Relaxed structures: R-3m As(0001) on F-43m AgI(110)

12 cells of As(0001) on 5 of AgI(110), with [2-1-10] along [1-11]; the film is strained by +1.9% and −0.1% in the plane and −1.6% along its normal. The learned potential PET-MAD placed the film on the substrate, for up to three pairs of terminations. DFT then relaxed up to 6 Å on each side of the interface, with the rest of the substrate held and the rest of the film rigid, and the same atoms of each slab alone.

The interface (Ag40As96I40), relaxed in r2SCAN+rVV10:
176
Lattice="-9.2098 6.5123 0 -4.6049 -13.0246 0 0 0 44.8" pbc="T T F"
I -5 -11.309 6.96
I -9.605 -4.796 6.96
I -5 -4.796 6.96
I -9.605 1.716 6.96
I -5 1.716 6.96
Ag -7.34 -10.465 8.291
Ag -11.945 -3.953 8.291
Ag -7.34 -3.953 8.291
Ag -2.735 -3.953 8.291
Ag -7.34 2.559 8.291
Ag -13.541 -6.312 9.187
Ag -8.937 -6.312 9.187
Ag -4.332 -6.312 9.187
Ag -8.937 0.201 9.187
Ag -4.332 0.201 9.187
I -11.331 -7.994 9.467
I -6.726 -7.994 9.467
I -11.331 -1.482 9.467
I -6.726 -1.482 9.467
I -2.121 -1.482 9.467
I -4.605 -11.397 11.666
Ag -6.907 -9.768 11.666
I -9.21 -4.884 11.666
I -4.605 -4.884 11.666
Ag -11.512 -3.256 11.666
Ag -6.907 -3.256 11.666
Ag -2.302 -3.256 11.666
I -9.21 1.628 11.666
I -4.605 1.628 11.666
Ag -6.907 3.256 11.666
I -6.907 -8.14 13.968
Ag -9.21 -6.512 13.968
Ag -4.605 -6.512 13.968
I -11.512 -1.628 13.968
I -6.907 -1.628 13.968
I -2.302 -1.628 13.968
Ag -9.21 0 13.968
Ag -4.605 0 13.968
Ag 0 0 13.968
I -6.907 4.884 13.968
I -4.605 -11.397 16.271
Ag -6.907 -9.768 16.271
I -9.21 -4.884 16.271
I -4.605 -4.884 16.271
Ag -11.512 -3.256 16.271
Ag -6.907 -3.256 16.271
Ag -2.302 -3.256 16.271
I -9.21 1.628 16.271
I -4.605 1.628 16.271
Ag -6.907 3.256 16.271
I -6.907 -8.14 18.573
Ag -9.21 -6.512 18.573
Ag -4.605 -6.512 18.573
I -11.512 -1.628 18.573
I -6.907 -1.628 18.573
I -2.302 -1.628 18.573
Ag -9.21 0 18.573
Ag -4.605 0 18.573
Ag 0 0 18.573
I -6.907 4.884 18.573
Ag -2.206 -3.611 20.527
Ag -11.424 -3.596 20.598
Ag -6.957 -9.847 20.773
Ag -6.904 3.124 20.834
I -4.666 -11.472 20.922
I -4.634 -4.932 20.937
Ag -6.883 -3.221 20.883
I -9.056 -4.983 21.024
I -4.58 1.511 21.03
I -9.129 1.404 21.054
I -11.438 -7.764 22.69
I -11.803 -1.853 22.844
I -1.999 -1.952 22.852
I -6.865 -1.423 23.024
I -6.726 -8.221 23.05
Ag -4.252 -0.396 23.169
Ag -9.478 -0.407 23.341
Ag -4.661 -12.961 23.368
Ag -4.522 -6.333 23.427
Ag -9.019 -6.614 23.534
As -4.699 -8.947 25.846
As -4.33 -5.191 25.803
As -5.049 -12.696 25.916
As -10.8 -4.613 25.949
As -3.985 -1.235 25.861
As -10.352 -0.73 25.95
As -3.595 2.472 25.916
As -10.021 2.991 25.891
As -7.909 -6.685 26.014
As -7.492 -3.005 25.972
As -7.024 0.88 26.005
As -6.636 4.594 26.049
As -5.602 -6.941 27.125
As -5.237 -3.147 27.076
As -1.772 -1.499 27.104
As -6 -10.7 27.171
As -12.11 -6.371 27.248
As -2.151 -5.269 27.154
As -11.734 -2.581 27.162
As -9.059 -8.581 27.285
As -8.236 -0.951 27.289
As -4.834 0.698 27.264
As -7.941 2.822 27.347
As -8.724 -4.74 27.384
As -6.861 -8.702 29.509
As -3.409 -7.071 29.508
As -9.927 -6.519 29.515
As -6.473 -4.896 29.508
As -12.994 -4.351 29.506
As -3.02 -3.269 29.507
As -9.551 -2.725 29.52
As -6.085 -1.101 29.51
As -2.638 0.53 29.508
As -9.162 1.076 29.511
As -5.708 2.701 29.518
As -8.781 4.87 29.517
As -5.063 -12.662 30.777
As -8.133 -10.491 30.777
As -4.679 -8.863 30.777
As -11.203 -8.32 30.777
As -7.749 -6.692 30.777
As -4.295 -5.064 30.777
As -10.819 -4.522 30.777
As -7.365 -2.894 30.777
As -3.912 -1.265 30.777
As -10.435 -0.723 30.777
As -6.982 0.905 30.777
As -10.052 3.076 30.777
As -5.96 -10.676 33.021
As -9.03 -8.505 33.021
As -5.576 -6.877 33.021
As -12.1 -6.334 33.021
As -2.122 -5.249 33.021
As -8.646 -4.706 33.021
As -5.192 -3.078 33.021
As -11.716 -2.536 33.021
As -1.739 -1.45 33.021
As -8.262 -0.908 33.021
As -4.809 0.721 33.021
As -7.878 2.891 33.021
As -6.85 -8.678 34.288
As -3.396 -7.05 34.288
As -9.92 -6.508 34.288
As -6.466 -4.879 34.288
As -12.99 -4.337 34.288
As -3.013 -3.251 34.288
As -9.536 -2.709 34.288
As -6.082 -1.081 34.288
As -2.629 0.547 34.288
As -9.152 1.09 34.288
As -5.699 2.718 34.288
As -8.769 4.889 34.288
As -5.039 -12.633 36.54
As -8.108 -10.462 36.54
As -4.655 -8.834 36.54
As -11.178 -8.292 36.54
As -7.725 -6.664 36.54
As -4.271 -5.036 36.54
As -10.795 -4.493 36.54
As -7.341 -2.865 36.54
As -3.887 -1.237 36.54
As -10.411 -0.694 36.54
As -6.957 0.934 36.54
As -10.027 3.105 36.54
As -5.93 -10.637 37.822
As -9 -8.467 37.822
As -5.547 -6.839 37.822
As -12.07 -6.296 37.822
As -2.093 -5.21 37.822
As -8.617 -4.668 37.822
As -5.163 -3.04 37.822
As -11.687 -2.497 37.822
As -1.709 -1.412 37.822
As -8.233 -0.869 37.822
As -4.779 0.759 37.822
As -7.849 2.93 37.822

The strained slab of R-3m As(0001) alone (As96), relaxed in r2SCAN+rVV10:
96
Lattice="-9.2098 6.5123 0 -4.6049 -13.0246 0 0 0 25.6" pbc="T T F"
As -4.715 -8.938 6.845
As -7.784 -6.767 6.846
As -4.332 -5.14 6.846
As -10.855 -4.595 6.846
As -7.401 -2.969 6.845
As -3.948 -1.34 6.845
As -10.471 -0.797 6.845
As -0.494 0.288 6.846
As -7.018 0.831 6.845
As -3.564 2.459 6.846
As -10.087 3.002 6.845
As -6.633 4.63 6.846
As -5.993 -10.739 8.132
As -9.062 -8.568 8.133
As -5.609 -6.941 8.133
As -12.132 -6.397 8.132
As -2.155 -5.311 8.131
As -8.679 -4.769 8.132
As -5.225 -3.141 8.132
As -11.749 -2.598 8.133
As -1.772 -1.513 8.132
As -8.295 -0.971 8.131
As -4.841 0.658 8.132
As -7.911 2.829 8.132
As -6.862 -8.717 10.409
As -3.408 -7.089 10.408
As -9.931 -6.547 10.408
As -6.478 -4.919 10.408
As -13.001 -4.376 10.408
As -3.024 -3.291 10.408
As -9.548 -2.748 10.408
As -6.094 -1.12 10.408
As -2.64 0.508 10.408
As -9.164 1.051 10.407
As -5.71 2.679 10.408
As -8.78 4.85 10.408
As -5.067 -12.686 11.67
As -8.137 -10.515 11.67
As -4.684 -8.887 11.67
As -11.207 -8.344 11.67
As -7.753 -6.716 11.67
As -4.3 -5.088 11.67
As -10.823 -4.545 11.67
As -7.37 -2.917 11.67
As -3.916 -1.289 11.67
As -10.44 -0.747 11.67
As -6.986 0.881 11.67
As -10.056 3.052 11.67
As -5.964 -10.7 13.914
As -9.034 -8.529 13.914
As -5.58 -6.901 13.914
As -12.104 -6.358 13.914
As -2.127 -5.273 13.914
As -8.65 -4.73 13.914
As -5.197 -3.102 13.914
As -11.72 -2.559 13.914
As -1.743 -1.474 13.914
As -8.267 -0.931 13.914
As -4.813 0.697 13.914
As -7.883 2.868 13.914
As -6.854 -8.702 15.181
As -3.401 -7.074 15.181
As -9.924 -6.531 15.181
As -6.47 -4.903 15.181
As -12.994 -4.361 15.181
As -3.017 -3.275 15.181
As -9.54 -2.733 15.181
As -6.087 -1.104 15.181
As -2.633 0.524 15.181
As -9.157 1.066 15.181
As -5.703 2.695 15.181
As -8.773 4.865 15.181
As -5.043 -12.657 17.433
As -8.113 -10.486 17.433
As -4.659 -8.858 17.433
As -11.183 -8.315 17.433
As -7.729 -6.687 17.433
As -4.276 -5.059 17.433
As -10.799 -4.517 17.433
As -7.345 -2.889 17.433
As -3.892 -1.26 17.433
As -10.415 -0.718 17.433
As -6.962 0.91 17.433
As -10.032 3.081 17.433
As -5.935 -10.661 18.714
As -9.005 -8.49 18.714
As -5.551 -6.862 18.714
As -12.075 -6.32 18.714
As -2.097 -5.234 18.714
As -8.621 -4.692 18.714
As -5.167 -3.064 18.714
As -11.691 -2.521 18.714
As -1.714 -1.436 18.714
As -8.237 -0.893 18.714
As -4.784 0.735 18.714
As -7.854 2.906 18.714
